Relaxed structures: P4/mmm TiAl(001) on F-43m GaN(100)

5 cells of TiAl(001) on 4 of GaN(100), with [2-10] along [01-1]; the film is strained by +1.3% and +1.3% in the plane and −1.5% along its normal. The learned potential PET-MAD placed the film on the substrate, for up to three pairs of terminations. DFT then relaxed up to 6 Å on each side of the interface, with the rest of the substrate held and the rest of the film rigid, and the same atoms of each slab alone.

The interface (15 Al, 36 Ga, 36 N and 15 Ti atoms), relaxed in r2SCAN+rVV10:
102
Lattice="0 6.359 0 -6.359 0 0 0 0 44.8" pbc="T T F"
N -0.064 1.591 6.721
N -3.243 4.771 6.721
Ga -6.354 0.264 7.932
Ga -6.354 2.916 7.938
Ga -3.174 3.443 7.932
Ga -3.174 6.096 7.938
N -4.769 0.005 9.039
N -4.768 3.177 9.04
N -1.59 3.185 9.039
N -1.588 6.356 9.04
Ga -4.752 1.591 10.178
Ga -1.607 1.59 10.173
Ga -4.786 4.77 10.173
Ga -1.572 4.77 10.178
N -3.179 1.59 11.294
N -0.001 1.59 11.28
N -6.358 4.77 11.294
N -3.18 4.77 11.28
Ga -3.179 0 12.414
Ga 0 0 12.414
Ga -3.179 3.179 12.414
Ga 0 3.179 12.414
N -4.769 0 13.538
N -1.59 0 13.538
N -4.769 3.179 13.538
N -1.59 3.179 13.538
Ga -4.769 1.59 14.662
Ga -1.59 1.59 14.662
Ga -4.769 4.769 14.662
Ga -1.59 4.769 14.662
N -3.179 1.59 15.787
N 0 1.59 15.787
N -3.179 4.769 15.787
N 0 4.769 15.787
Ga -3.179 0 16.911
Ga 0 0 16.911
Ga -3.179 3.179 16.911
Ga 0 3.179 16.911
N -4.769 0 18.035
N -1.59 0 18.035
N -4.769 3.179 18.035
N -1.59 3.179 18.035
Ga -4.769 1.59 19.159
Ga -1.59 1.59 19.159
Ga -4.769 4.769 19.159
Ga -1.59 4.769 19.159
N -3.179 1.59 20.283
N 0 1.59 20.283
N -3.179 4.769 20.283
N 0 4.769 20.283
Ga -3.179 0.004 21.41
Ga 0 0.004 21.396
Ga -3.184 3.182 21.412
Ga -0.002 3.183 21.4
N -4.78 0.021 22.517
N -1.578 0.015 22.519
N -4.782 3.193 22.528
N -1.585 3.2 22.525
Ga -1.576 1.608 23.64
Ga -4.786 4.795 23.637
Ga -1.583 4.791 23.649
Ga -4.786 1.605 23.654
N -3.174 1.618 24.717
N -3.194 4.832 24.725
N -0.012 1.611 24.81
N -6.353 4.794 24.795
Ga -3.178 3.227 25.843
Ga -3.157 0.056 25.904
Ga -0.037 0.013 25.971
Ga -6.351 3.216 26.023
Ti -1.67 3.901 28.158
Ti -0.361 1.452 28.309
Ti -4.167 2.802 28.269
Ti -5.436 5.344 28.306
N -2.297 2.067 28.428
N -3.53 4.644 28.431
Ti -2.895 0.171 28.475
Al -4.873 0.861 30.312
Al -6.104 3.389 30.295
Al -0.951 5.889 30.309
Al -2.249 2.128 30.401
Al -3.556 4.631 30.403
Ti -2.908 0.201 32.242
Ti -0.361 1.482 32.292
Ti -4.189 2.743 32.286
Ti -1.628 4.025 32.304
Ti -5.467 5.286 32.282
Al -4.818 0.841 34.283
Al -2.274 2.113 34.283
Al -6.09 3.385 34.283
Al -3.546 4.656 34.283
Al -1.003 5.928 34.283
Ti -2.911 0.203 36.282
Ti -0.367 1.475 36.282
Ti -4.183 2.747 36.282
Ti -1.639 4.019 36.282
Ti -5.455 5.291 36.282
Al -4.819 0.839 38.16
Al -2.276 2.111 38.16
Al -6.091 3.383 38.16
Al -3.547 4.655 38.16
Al -1.004 5.927 38.16

The strained slab of P4/mmm TiAl(001) alone (15 Al and 15 Ti atoms), relaxed in r2SCAN+rVV10:
30
Lattice="0 6.359 0 -6.359 0 0 0 0 23.04" pbc="T T F"
Ti -5.528 0.281 6.608
Ti -2.984 1.554 6.608
Ti -0.442 2.825 6.608
Ti -4.256 4.098 6.608
Ti -1.713 5.37 6.608
Al -1.077 0.918 8.51
Al -4.892 2.19 8.51
Al -2.349 3.462 8.51
Al -6.164 4.733 8.51
Al -3.62 6.005 8.51
Ti -5.528 0.282 10.522
Ti -2.985 1.554 10.522
Ti -0.441 2.826 10.522
Ti -4.256 4.097 10.522
Ti -1.713 5.369 10.522
Al -1.077 0.918 12.505
Al -4.892 2.19 12.505
Al -2.348 3.462 12.505
Al -6.164 4.734 12.505
Al -3.62 6.005 12.505
Ti -5.529 0.281 14.504
Ti -2.985 1.553 14.504
Ti -0.441 2.824 14.504
Ti -4.257 4.096 14.504
Ti -1.713 5.368 14.504
Al -1.078 0.917 16.382
Al -4.893 2.189 16.382
Al -2.35 3.46 16.382
Al -6.165 4.732 16.382
Al -3.621 6.004 16.382

The interface (15 Al, 36 Ga, 36 N and 15 Ti atoms), relaxed in r2SCAN+rVV10:
102
Lattice="0 6.359 0 -6.359 0 0 0 0 44.8" pbc="T T F"
Ga -4.768 1.589 7.283
Ga -1.588 4.769 7.283
N -0.079 1.592 7.845
N -3.258 4.771 7.845
N -3.102 1.591 7.851
N -6.281 4.771 7.851
Ga -3.178 0.001 8.977
Ga -0.001 0.003 8.977
Ga -6.358 3.18 8.977
Ga -3.18 3.183 8.977
N -1.59 0.005 10.107
N -4.769 3.185 10.107
N -1.59 3.177 10.105
N -4.769 6.357 10.105
Ga -4.769 1.591 11.227
Ga -1.589 1.591 11.228
Ga -4.769 4.77 11.228
Ga -1.589 4.771 11.227
N -3.179 1.59 12.346
N 0 1.59 12.346
N -3.179 4.769 12.346
N 0 4.769 12.346
Ga -3.179 0 13.47
Ga 0 0 13.47
Ga -3.179 3.179 13.47
Ga 0 3.179 13.47
N -4.769 0 14.594
N -1.59 0 14.594
N -4.769 3.179 14.594
N -1.59 3.179 14.594
Ga -4.769 1.59 15.719
Ga -1.59 1.59 15.719
Ga -4.769 4.769 15.719
Ga -1.59 4.769 15.719
N -3.179 1.59 16.843
N 0 1.59 16.843
N -3.179 4.769 16.843
N 0 4.769 16.843
Ga -3.179 0 17.967
Ga 0 0 17.967
Ga -3.179 3.179 17.967
Ga 0 3.179 17.967
N -4.769 0 19.091
N -1.59 0 19.091
N -4.769 3.179 19.091
N -1.59 3.179 19.091
Ga -4.769 1.59 20.215
Ga -1.59 1.59 20.215
Ga -4.769 4.769 20.215
Ga -1.59 4.769 20.215
N -3.179 1.589 21.326
N 0 1.587 21.33
N -3.177 4.77 21.345
N -0.001 4.776 21.346
Ga -3.17 3.168 22.447
Ga -0.005 3.173 22.444
Ga -3.171 0.012 22.456
Ga -0.005 0.012 22.469
N -1.597 0.054 23.598
N -4.77 3.141 23.557
N -1.584 3.178 23.571
N -4.757 6.352 23.577
Ga -4.763 1.58 24.689
Ga -4.765 4.718 24.675
Ga -1.605 4.783 24.668
Ga -1.567 1.646 24.759
N -0.01 4.812 25.719
N -3.176 4.708 25.756
N -6.334 1.511 25.932
N -3.155 1.696 25.947
Ga -3.526 6.292 26.775
Ti -6.141 6.249 27.016
Ga -0.376 3.705 27.31
Ti -4.742 2.037 27.431
Ti -1.806 1.643 27.733
Ti -2.951 4.053 27.664
Al -1.326 5.696 29.141
Ti -3.749 6.334 29.297
Al -5.211 4.286 29.382
Al -6.051 1.135 29.666
Al -3.582 2.384 29.82
Al -1.182 3.286 29.88
Ti -1.794 1.358 31.531
Ti -3.061 4.367 31.52
Ti -0.33 5.351 31.662
Ti -5.551 2.849 31.752
Ti -4.325 0.362 31.88
Al -6.186 0.949 33.692
Al -3.642 2.221 33.692
Al -1.099 3.493 33.692
Al -4.914 4.764 33.692
Al -2.371 6.036 33.692
Ti -4.279 0.312 35.692
Ti -1.735 1.584 35.692
Ti -5.551 2.855 35.692
Ti -3.007 4.127 35.692
Ti -0.464 5.399 35.692
Al -6.187 0.948 37.569
Al -3.644 2.219 37.569
Al -1.1 3.491 37.569
Al -4.915 4.763 37.569
Al -2.372 6.035 37.569
